Relaxed structures: I41/amd Zr9S2(001) on I4/mcm RbN3(001)

2 cells of Zr9S2(001) on 5 of RbN3(001), with [1-10] along [2-10]; the film is strained by +1.1% and +1.1% in the plane and −0.7% along its normal. The learned potential PET-MAD placed the film on the substrate, for up to three pairs of terminations. DFT then relaxed up to 6 Å on each side of the interface, with the rest of the substrate held and the rest of the film rigid, and the same atoms of each slab alone.

The interface (150 N, 50 Rb, 24 S and 108 Zr atoms), relaxed in r2SCAN+rVV10:
332
Lattice="6.255 12.51 0 -12.51 6.255 0 0 0 46.08" pbc="T T F"
N -8.534 5.418 6.727
N -2.279 5.418 6.727
N -9.368 6.248 6.722
N -3.113 6.248 6.722
N -10.204 7.075 6.723
N -3.949 7.075 6.723
N 2.306 7.075 6.723
N -8.534 11.673 6.727
N -2.279 11.673 6.727
N 3.976 11.673 6.727
N -9.368 12.503 6.722
N -3.113 12.503 6.722
N 3.142 12.503 6.722
N -3.949 13.33 6.723
N 2.306 13.33 6.723
Rb -3.122 3.125 8.252
Rb -12.501 6.254 8.255
Rb -6.246 6.254 8.255
Rb 0.009 6.254 8.255
Rb -9.377 9.38 8.252
Rb -3.122 9.38 8.252
Rb 3.133 9.38 8.252
Rb -6.246 12.509 8.255
Rb 0.009 12.509 8.255
Rb -3.122 15.635 8.252
N 0.837 2.294 10.145
N -10.21 5.416 10.09
N -3.955 5.416 10.09
N 2.3 5.416 10.09
N -9.382 6.25 10.085
N -3.127 6.25 10.085
N -8.554 7.083 10.087
N -2.299 7.083 10.087
N -5.418 8.549 10.145
N 0.837 8.549 10.145
N -3.955 11.671 10.09
N 2.3 11.671 10.09
N -9.382 12.505 10.085
N -3.127 12.505 10.085
N 3.128 12.505 10.085
N -8.554 13.338 10.087
N -2.299 13.338 10.087
N 3.957 13.338 10.087
N -5.418 14.804 10.145
N 0.837 14.804 10.145
N -6.249 3.126 10.158
N 0.006 3.126 10.158
N -7.081 3.956 10.16
N -0.826 3.956 10.16
N -6.249 9.381 10.158
N 0.006 9.381 10.158
N -7.081 10.211 10.16
N -0.826 10.211 10.16
N -6.249 15.636 10.158
N -7.081 16.466 10.16
Rb 0 0 12.006
Rb -3.128 3.127 12.006
Rb -6.255 6.255 12.006
Rb 0 6.255 12.006
Rb -9.383 9.383 12.006
Rb -3.127 9.383 12.006
Rb 3.128 9.383 12.006
Rb -6.255 12.51 12.006
Rb 0 12.51 12.006
Rb -3.128 15.637 12.006
N -0.836 2.291 13.845
N -6.255 3.127 13.845
N 0 3.128 13.845
N -5.419 3.964 13.845
N 0.836 3.964 13.845
N -8.546 5.419 13.845
N -2.291 5.419 13.845
N -9.383 6.255 13.845
N -3.128 6.255 13.845
N 3.128 6.255 13.845
N -10.219 7.091 13.845
N -3.964 7.091 13.845
N 2.291 7.091 13.845
N -7.091 8.546 13.845
N -0.836 8.546 13.845
N -6.255 9.383 13.845
N 0 9.382 13.845
N -5.419 10.219 13.845
N 0.836 10.219 13.845
N -8.546 11.674 13.845
N -2.291 11.674 13.845
N 3.964 11.674 13.845
N -3.128 12.51 13.845
N 3.128 12.51 13.845
N -3.964 13.346 13.845
N 2.291 13.346 13.845
N -7.091 14.801 13.845
N -0.836 14.801 13.845
N -6.255 15.637 13.845
N -5.419 16.474 13.845
Rb 0 0 15.684
Rb -3.128 3.127 15.684
Rb -6.255 6.255 15.684
Rb 0 6.255 15.684
Rb -9.383 9.383 15.684
Rb -3.127 9.383 15.684
Rb 3.128 9.383 15.684
Rb -6.255 12.51 15.684
Rb 0 12.51 15.684
Rb -3.128 15.637 15.684
N 0.836 2.291 17.524
N -6.255 3.127 17.524
N 0 3.128 17.524
N -7.091 3.964 17.524
N -0.836 3.964 17.524
N -10.219 5.419 17.524
N -3.964 5.419 17.524
N 2.291 5.419 17.524
N -9.383 6.255 17.524
N -3.128 6.255 17.524
N 3.128 6.255 17.524
N -8.546 7.091 17.524
N -2.291 7.091 17.524
N -5.419 8.546 17.524
N 0.836 8.546 17.524
N -6.255 9.383 17.524
N 0 9.382 17.524
N -7.091 10.219 17.524
N -0.836 10.219 17.524
N -3.964 11.674 17.524
N 2.291 11.674 17.524
N -3.128 12.51 17.524
N 3.128 12.51 17.524
N -8.546 13.346 17.524
N -2.291 13.346 17.524
N 3.964 13.346 17.524
N -5.419 14.801 17.524
N 0.836 14.801 17.524
N -6.255 15.637 17.524
N -7.091 16.474 17.524
Rb -9.377 9.413 19.247
Rb -6.231 6.25 19.321
Rb -3.129 3.09 19.391
Rb -0.033 6.296 19.36
Rb -3.169 9.388 19.425
Rb 3.142 9.393 19.371
Rb -6.218 12.496 19.44
Rb 0.014 12.495 19.352
Rb 6.205 12.493 19.367
Rb -3.144 15.599 19.379
N -10.152 7.05 20.887
N -9.332 6.21 20.974
N -6.991 8.624 21.019
N -0.042 3.175 21.148
N 0.772 4.027 21.102
N -8.515 5.37 21.059
N 2.242 7.044 21.137
N -0.855 2.326 21.204
N -5.387 3.911 21.202
N -2.314 5.446 21.197
N -3.133 6.29 21.239
N 3.119 6.258 21.153
N -0.067 9.388 21.235
N 0.794 10.19 21.173
N -2.39 11.648 21.204
N -8.513 11.73 21.173
N -0.816 14.777 21.158
N -6.231 15.609 21.241
N 0.027 15.599 21.179
N -5.405 16.446 21.208
N -3.952 7.135 21.286
N -0.928 8.588 21.306
N -6.19 9.451 21.261
N 3.947 11.657 21.294
N -3.191 12.505 21.308
N 3.111 12.486 21.315
N 2.273 13.315 21.34
N -7.055 14.767 21.275
N -3.991 13.363 21.417
N -5.387 10.279 21.505
Rb -9.427 9.355 22.635
Rb -6.269 6.186 22.894
Rb -12.179 6.335 23.009
Rb 3.114 9.157 22.976
Rb -0.215 12.458 22.963
Rb -3.082 3.325 23.191
Rb -0.133 6.356 23.151
Rb -2.975 15.686 23.171
Rb -3.208 9.244 23.43
Rb -6.247 12.601 23.385
N -8.699 7.114 24.001
N 4.082 13.347 24.168
N 3.76 12.31 24.543
N -10.174 5.357 24.646
N -9.327 6.319 24.808
N 3.429 11.24 24.981
N -8.71 13.113 25.253
N 1.281 5.744 25.537
N -0.889 15.372 25.474
N 3.917 8.195 25.614
N -1.791 6.194 25.744
N -1.457 7.548 25.711
N -3.21 5.986 25.932
Zr -9.404 11.181 25.871
Zr -8.073 7.693 25.972
Zr 1.419 11.163 26.168
Zr 0.666 14.272 26.184
N -5.482 13.569 26.26
N -4.216 14.015 26.258
Zr 1.954 7.59 26.479
Zr -0.818 9.259 26.545
Zr -6.844 4.649 26.693
Zr -9.987 5.586 26.774
Zr 4.138 9.912 26.789
Zr -2.357 14.689 26.806
Zr -0.045 5.108 26.888
Zr -5.02 7.026 26.873
Zr -7.365 13.181 26.947
Zr -3.78 4.205 27.041
Zr -5.404 15.457 27.474
Zr -2.247 6.891 27.752
Zr -1.347 2.515 27.929
Zr -4.411 12.386 27.888
Zr -3.706 9.649 27.965
Zr 5.887 12.541 28.005
Zr -10.193 8.758 28.172
Zr -0.715 12.052 28.241
Zr -7.229 9.858 28.263
Zr 2.259 12.894 28.522
Zr -7.782 6.702 28.894
Zr 1.538 9.775 28.868
Zr -9.615 11.929 28.902
Zr -0.114 15.116 29.016
S -1.218 9.36 29.15
S 0.553 4.288 29.242
S -10.498 6.283 29.247
S -5.46 8.053 29.227
S 4.004 11.014 29.214
S -2.545 13.793 29.25
S -3.678 2.947 29.281
S -6.82 12.318 29.277
Zr -4.998 5.378 29.616
Zr 0.219 7.045 29.586
Zr -8.155 14.664 29.624
Zr -2.921 16.453 29.571
Zr -1.857 4.556 30.249
Zr -4.994 13.96 30.336
Zr -6.082 17.179 30.343
Zr -3.08 7.918 30.432
Zr 0.528 1.94 30.642
Zr -5.358 10.431 30.647
Zr -2.614 11.333 30.642
Zr 4.085 13.539 30.71
Zr -8.673 9.315 31.497
Zr 0.71 12.443 31.497
Zr -4.631 2.814 31.642
Zr -9.595 6.437 31.641
Zr -6.193 7.503 31.649
Zr -0.212 9.565 31.641
Zr 3.19 10.631 31.649
Zr -7.759 12.197 31.642
Zr 1.351 4.87 31.651
Zr -1.777 14.252 31.651
Zr -7.112 4.629 31.785
Zr 2.27 7.756 31.785
Zr -3.779 5.72 32.608
Zr -1.067 6.66 32.612
Zr -6.906 15.102 32.608
Zr -4.195 16.042 32.612
Zr -1.399 3.092 32.998
Zr -3.45 9.282 32.999
Zr 5.932 12.409 32.999
Zr -4.526 12.474 32.998
Zr -10.762 8.651 33.688
Zr -6.593 9.979 33.694
Zr -1.38 11.778 33.688
Zr 2.79 13.107 33.694
S -3.84 3.343 34.026
S 0.423 4.77 34.03
S -10.389 5.909 34.024
S -5.271 7.604 34.032
S -1.007 9.037 34.024
S 4.111 10.731 34.032
S -6.968 12.725 34.026
S -2.704 14.152 34.03
Zr -8.014 7.222 34.362
Zr 1.369 10.35 34.362
Zr -9.347 11.406 34.36
Zr 0.036 14.533 34.36
Zr -5.502 5.162 35.094
Zr 0.654 7.213 35.099
Zr 3.88 8.289 35.094
Zr -2.473 16.596 35.099
Zr -1.971 4.845 35.497
Zr -2.869 7.529 35.498
Zr -5.098 14.228 35.497
Zr -5.997 16.911 35.498
Zr -0.861 1.495 36.467
Zr -3.824 2.466 36.456
Zr 0.937 4.062 36.46
Zr -10.403 6.784 36.457
Zr -5.783 8.315 36.458
Zr -8.675 9.315 36.492
Zr -1.02 9.911 36.457
Zr -3.988 10.877 36.467
Zr 3.6 11.442 36.458
Zr -6.951 11.849 36.456
Zr 0.708 12.443 36.492
Zr -2.191 13.445 36.46
Zr -7.571 5.98 37.313
Zr 2.723 6.399 37.313
Zr 1.811 9.108 37.313
Zr -0.404 15.781 37.313
Zr -4.223 5.59 37.762
Zr -0.626 6.79 37.767
Zr -7.35 14.972 37.762
Zr -3.754 16.172 37.767
Zr -1.641 3.831 38.355
Zr -3.216 8.548 38.357
Zr -4.769 13.214 38.355
Zr -6.343 17.931 38.357
Zr 0.999 2.121 38.935
Zr -5.853 10.261 38.935
Zr -2.128 11.504 38.935
Zr 3.53 13.389 38.935
S -4.123 3.156 39.02
S 0.751 4.78 39.024
S -10.111 6.096 39.017
S -5.606 7.599 39.019
S -0.729 9.223 39.017
S 3.776 10.727 39.019
S -7.251 12.539 39.02
S -2.377 14.163 39.024
Zr -8.247 8.013 39.189
Zr -9.116 10.622 39.182
Zr 1.135 11.14 39.189
Zr 0.266 13.749 39.182

The slab of I4/mcm RbN3(001) alone (150 N and 50 Rb atoms), relaxed in r2SCAN+rVV10:
200
Lattice="6.255 12.51 0 -12.51 6.255 0 0 0 33.6" pbc="T T F"
N -8.534 5.418 7.037
N -2.279 5.418 7.037
N -9.368 6.248 7.031
N -3.113 6.248 7.031
N -10.204 7.075 7.033
N -3.949 7.075 7.033
N 2.306 7.075 7.033
N -8.534 11.673 7.037
N -2.279 11.673 7.037
N 3.976 11.673 7.037
N -9.368 12.503 7.031
N -3.113 12.503 7.031
N 3.142 12.503 7.031
N -3.949 13.33 7.033
N 2.306 13.33 7.033
Rb -3.122 3.125 8.561
Rb -12.501 6.254 8.565
Rb -6.246 6.254 8.565
Rb 0.009 6.254 8.565
Rb -9.377 9.38 8.561
Rb -3.122 9.38 8.561
Rb 3.133 9.38 8.561
Rb -6.246 12.509 8.565
Rb 0.009 12.509 8.565
Rb -3.122 15.635 8.561
N -10.21 5.416 10.4
N -3.955 5.416 10.4
N 2.3 5.416 10.4
N -9.382 6.25 10.394
N -3.127 6.25 10.394
N -8.554 7.083 10.397
N -2.299 7.083 10.397
N -3.955 11.671 10.4
N 2.3 11.671 10.4
N -9.382 12.505 10.394
N -3.127 12.505 10.394
N 3.128 12.505 10.394
N -8.554 13.338 10.397
N -2.299 13.338 10.397
N 3.957 13.338 10.397
N 0.837 2.294 10.455
N -6.249 3.126 10.467
N 0.006 3.126 10.467
N -7.081 3.956 10.469
N -0.826 3.956 10.469
N -5.418 8.549 10.455
N 0.837 8.549 10.455
N -6.249 9.381 10.467
N 0.006 9.381 10.467
N -7.081 10.211 10.469
N -0.826 10.211 10.469
N -5.418 14.804 10.455
N 0.837 14.804 10.455
N -6.249 15.636 10.467
N -7.081 16.466 10.469
Rb 0 0 12.315
Rb -3.128 3.127 12.315
Rb -6.255 6.255 12.315
Rb 0 6.255 12.315
Rb -9.383 9.383 12.315
Rb -3.127 9.383 12.315
Rb 3.128 9.383 12.315
Rb -6.255 12.51 12.315
Rb 0 12.51 12.315
Rb -3.128 15.637 12.315
N -0.836 2.291 14.155
N -6.255 3.127 14.155
N 0 3.128 14.155
N -5.419 3.964 14.155
N 0.836 3.964 14.155
N -8.546 5.419 14.155
N -2.291 5.419 14.155
N -9.383 6.255 14.155
N -3.128 6.255 14.155
N 3.128 6.255 14.155
N -10.219 7.091 14.155
N -3.964 7.091 14.155
N 2.291 7.091 14.155
N -7.091 8.546 14.155
N -0.836 8.546 14.155
N -6.255 9.383 14.155
N 0 9.382 14.155
N -5.419 10.219 14.155
N 0.836 10.219 14.155
N -8.546 11.674 14.155
N -2.291 11.674 14.155
N 3.964 11.674 14.155
N -3.128 12.51 14.155
N 3.128 12.51 14.155
N -3.964 13.346 14.155
N 2.291 13.346 14.155
N -7.091 14.801 14.155
N -0.836 14.801 14.155
N -6.255 15.637 14.155
N -5.419 16.474 14.155
Rb 0 0 15.994
Rb -3.128 3.127 15.994
Rb -6.255 6.255 15.994
Rb 0 6.255 15.994
Rb -9.383 9.383 15.994
Rb -3.127 9.383 15.994
Rb 3.128 9.383 15.994
Rb -6.255 12.51 15.994
Rb 0 12.51 15.994
Rb -3.128 15.637 15.994
N 0.836 2.291 17.833
N -6.255 3.127 17.833
N 0 3.128 17.833
N -7.091 3.964 17.833
N -0.836 3.964 17.833
N -10.219 5.419 17.833
N -3.964 5.419 17.833
N 2.291 5.419 17.833
N -9.383 6.255 17.833
N -3.128 6.255 17.833
N 3.128 6.255 17.833
N -8.546 7.091 17.833
N -2.291 7.091 17.833
N -5.419 8.546 17.833
N 0.836 8.546 17.833
N -6.255 9.383 17.833
N 0 9.382 17.833
N -7.091 10.219 17.833
N -0.836 10.219 17.833
N -3.964 11.674 17.833
N 2.291 11.674 17.833
N -3.128 12.51 17.833
N 3.128 12.51 17.833
N -8.546 13.346 17.833
N -2.291 13.346 17.833
N 3.964 13.346 17.833
N -5.419 14.801 17.833
N 0.836 14.801 17.833
N -6.255 15.637 17.833
N -7.091 16.474 17.833
Rb -3.146 3.059 19.667
Rb -6.315 6.24 19.654
Rb 0 6.24 19.668
Rb -9.389 9.374 19.689
Rb -3.133 9.372 19.654
Rb 3.114 9.366 19.692
Rb -6.256 12.499 19.671
Rb 6.222 12.516 19.681
Rb -3.048 15.666 19.705
Rb -0.002 12.592 19.773
N -0.163 15.583 20.882
N -5.619 3.745 21.344
N -2.344 5.373 21.416
N -3.176 6.204 21.41
N -4.013 7.032 21.409
N -3.884 13.356 21.448
N -5.487 16.482 21.445
N -0.908 2.297 21.54
N -0.05 3.102 21.51
N 0.808 3.909 21.49
N 2.289 7.009 21.549
N -7.083 8.506 21.531
N -6.262 9.347 21.543
N -0.05 9.307 21.542
N 0.789 10.133 21.53
N -2.3 11.615 21.543
N -3.091 12.486 21.489
N -6.284 15.618 21.494
N -8.619 5.432 21.576
N -9.449 6.265 21.572
N -10.282 7.099 21.565
N -0.891 8.482 21.562
N -5.436 10.189 21.563
N -8.515 11.642 21.59
N 3.904 11.61 21.572
N 3.067 12.44 21.608
N -9.369 12.452 21.571
N 2.234 13.268 21.642
N -7.081 14.752 21.553
Rb -3.215 9.221 23.336
N -0.819 14.765 23.322
Rb -3.361 3.194 23.437
Rb -6.179 5.951 23.409
Rb -0.093 6.117 23.369
Rb 3.108 9.249 23.413
Rb -9.382 9.321 23.404
Rb -6.095 12.498 23.368
Rb 6.106 12.552 23.389
Rb -3.432 15.724 23.467
Rb -0.176 12.052 23.73
N -0.021 15.438 23.789
N -3.194 13.027 24.494
N -3.521 5.905 24.604
N -3.167 11.892 24.599
N 2.282 5.45 24.785
N -8.414 7.009 24.848
N -9.313 12.442 24.816
N -8.397 13.182 24.843
N -10.322 5.63 24.864
N -9.367 6.319 24.858
N -2.703 6.692 24.928
N 2.391 11.584 24.877
N 3.112 12.516 24.893
N 3.836 13.442 24.907
N -1.884 7.487 25.217

The strained slab of I41/amd Zr9S2(001) alone (24 S and 108 Zr atoms), relaxed in r2SCAN+rVV10:
132
Lattice="6.255 12.51 0 -12.51 6.255 0 0 0 26.88" pbc="T T F"
Zr -8.093 7.636 6.885
Zr 1.287 10.762 6.884
Zr -9.236 11.055 6.885
Zr 0.144 14.184 6.884
Zr -7.108 4.652 7.573
Zr 2.275 7.781 7.573
Zr -4.195 3.732 7.666
Zr 0.522 5.258 7.661
Zr -10.024 5.625 7.657
Zr -5.321 7.128 7.671
Zr -0.643 8.749 7.659
Zr 4.055 10.264 7.668
Zr -7.321 13.115 7.669
Zr -2.608 14.64 7.663
Zr -2.406 6.216 8.442
Zr -5.536 15.604 8.444
Zr -0.419 0.213 8.762
Zr -1.29 2.837 8.763
Zr -3.547 9.595 8.761
Zr -4.417 12.219 8.763
Zr -10.221 8.828 8.857
Zr -7.121 9.861 8.866
Zr -0.84 11.954 8.855
Zr 2.263 12.989 8.86
Zr -7.8 6.726 9.747
Zr 1.582 9.854 9.747
Zr -9.545 11.961 9.748
Zr -0.163 15.087 9.748
S -3.715 2.954 10.05
S 0.582 4.393 10.058
S -10.504 6.354 10.053
S -5.415 8.034 10.054
S -1.122 9.482 10.053
S 3.967 11.162 10.054
S -6.842 12.337 10.052
S -2.545 13.775 10.059
Zr -4.984 5.352 10.378
Zr 0.149 7.08 10.366
Zr -8.111 14.735 10.377
Zr -2.978 16.462 10.366
Zr -1.865 4.56 11.09
Zr -2.97 7.872 11.089
Zr -4.992 13.943 11.089
Zr -6.098 17.254 11.089
Zr 0.521 1.994 11.443
Zr -5.356 10.438 11.44
Zr -2.606 11.376 11.443
Zr 4.025 13.566 11.439
Zr -8.669 9.343 12.305
Zr 0.714 12.471 12.305
Zr -4.627 2.842 12.449
Zr -9.591 6.465 12.448
Zr -0.208 9.593 12.448
Zr -7.755 12.225 12.449
Zr 1.355 4.898 12.458
Zr -6.188 7.531 12.457
Zr 3.194 10.659 12.457
Zr -1.772 14.281 12.458
Zr -7.108 4.657 12.593
Zr 2.275 7.785 12.593
Zr -3.774 5.748 13.416
Zr -1.063 6.688 13.419
Zr -6.902 15.13 13.416
Zr -4.19 16.07 13.419
Zr -1.394 3.12 13.805
Zr -3.446 9.31 13.806
Zr 5.937 12.438 13.806
Zr -4.522 12.502 13.805
Zr -10.758 8.679 14.496
Zr -6.589 10.007 14.502
Zr -1.376 11.807 14.496
Zr 2.794 13.135 14.502
S -3.836 3.371 14.833
S 0.428 4.798 14.837
S -10.385 5.938 14.831
S -5.267 7.632 14.839
S -1.002 9.065 14.831
S 4.116 10.759 14.839
S -6.963 12.753 14.833
S -2.7 14.181 14.837
Zr -8.01 7.25 15.169
Zr 1.373 10.378 15.169
Zr -9.342 11.434 15.167
Zr 0.04 14.562 15.167
Zr -5.498 5.19 15.902
Zr 0.659 7.242 15.906
Zr 3.885 8.317 15.902
Zr -2.469 16.624 15.906
Zr -1.966 4.874 16.304
Zr -2.865 7.557 16.305
Zr -5.094 14.256 16.304
Zr -5.992 16.94 16.305
Zr -0.856 1.523 17.274
Zr -3.819 2.495 17.264
Zr 0.941 4.091 17.267
Zr -10.398 6.812 17.264
Zr -5.778 8.343 17.265
Zr -8.67 9.344 17.299
Zr -1.016 9.939 17.264
Zr -3.984 10.905 17.274
Zr 3.604 11.47 17.265
Zr -6.947 11.877 17.264
Zr 0.712 12.471 17.299
Zr -2.186 13.473 17.267
Zr -7.567 6.008 18.12
Zr 2.728 6.427 18.12
Zr 1.816 9.136 18.12
Zr -0.4 15.81 18.12
Zr -4.219 5.618 18.569
Zr -0.622 6.818 18.575
Zr -7.346 15 18.569
Zr -3.749 16.2 18.575
Zr -1.637 3.86 19.162
Zr -3.211 8.577 19.165
Zr -4.764 13.242 19.162
Zr -6.339 17.959 19.165
Zr 1.004 2.15 19.742
Zr -5.849 10.289 19.742
Zr -2.124 11.532 19.742
Zr 3.534 13.417 19.742
S -4.119 3.185 19.827
S 0.755 4.809 19.831
S -10.107 6.124 19.824
S -5.602 7.627 19.826
S -0.724 9.251 19.824
S 3.781 10.755 19.826
S -7.246 12.567 19.827
S -2.372 14.191 19.831
Zr -8.243 8.041 19.996
Zr -9.112 10.65 19.99
Zr 1.14 11.168 19.996
Zr 0.271 13.777 19.99
